Relaxed crystal structures

Mn7ScS8 (Fm-3m), relaxed in r2SCAN:
{"group": "Fm-3m", "cell": {"a": 10.362}, "sites": [["Sc", "4a", 0, 0, 0], ["Mn", "4b", 0.5, 0.5, 0.5], ["Mn", "24d", 0, 0.25, 0.25], ["S", "8c", 0.25, 0.25, 0.25], ["S", "24e", 0.2509, 0, 0]]}

Mn7Se8 (C2/m), relaxed in PBEsol:
{"group": "C2/m", "cell": {"a": 12.522, "b": 7.243, "c": 8.63, "beta": 137.45}, "sites": [["Mn", "2b", 0, 0.5, 0], ["Mn", "4e", 0.25, 0.25, 0], ["Mn", "4i", 0.2502, 0, 0.4874], ["Mn", "4h", 0, 0.2707, 0.5], ["Se", "4i", 0.2782, 0, 0.2276], ["Se", "4i", 0.7973, 0, 0.2623], ["Se", "8j", 0.0424, 0.2526, 0.2518]]}

Mn8AsSe7 (P-6m2), relaxed in PBEsol:
{"group": "P-6m2", "cell": {"a": 7.248, "c": 5.941}, "sites": [["As", "1a", 0, 0, 0], ["Se", "3j", 0.5001, 0.4999, 0], ["Se", "1d", "1/3", "2/3", 0.5], ["Se", "3k", 0.8337, 0.1663, 0.5], ["Mn", "2i", "2/3", "1/3", 0.2478], ["Mn", "6n", 0.1631, 0.8369, 0.2467]]}

Mn7Se8 (C2/m), relaxed in r2SCAN:
{"group": "C2/m", "cell": {"a": 13.269, "b": 7.443, "c": 9.317, "beta": 138.72}, "sites": [["Mn", "2b", 0, 0.5, 0], ["Mn", "4e", 0.25, 0.25, 0], ["Mn", "4i", 0.2447, 0, 0.4718], ["Mn", "4h", 0, 0.2627, 0.5], ["Se", "4i", 0.2837, 0, 0.2336], ["Se", "4i", 0.7943, 0, 0.2533], ["Se", "8j", 0.0494, 0.2563, 0.2647]]}

Mn7Se8 (P-4m2), relaxed in r2SCAN:
{"group": "P-4m2", "cell": {"a": 8.428, "c": 5.286}, "sites": [["Mn", "1b", 0.5, 0.5, 0], ["Mn", "2g", 0, 0.5, -0.0266], ["Mn", "4h", 0.2434, 0.2434, 0], ["Se", "4j", 0.241, 0, 0.2494], ["Se", "4k", 0.2455, 0.5, 0.2499]]}
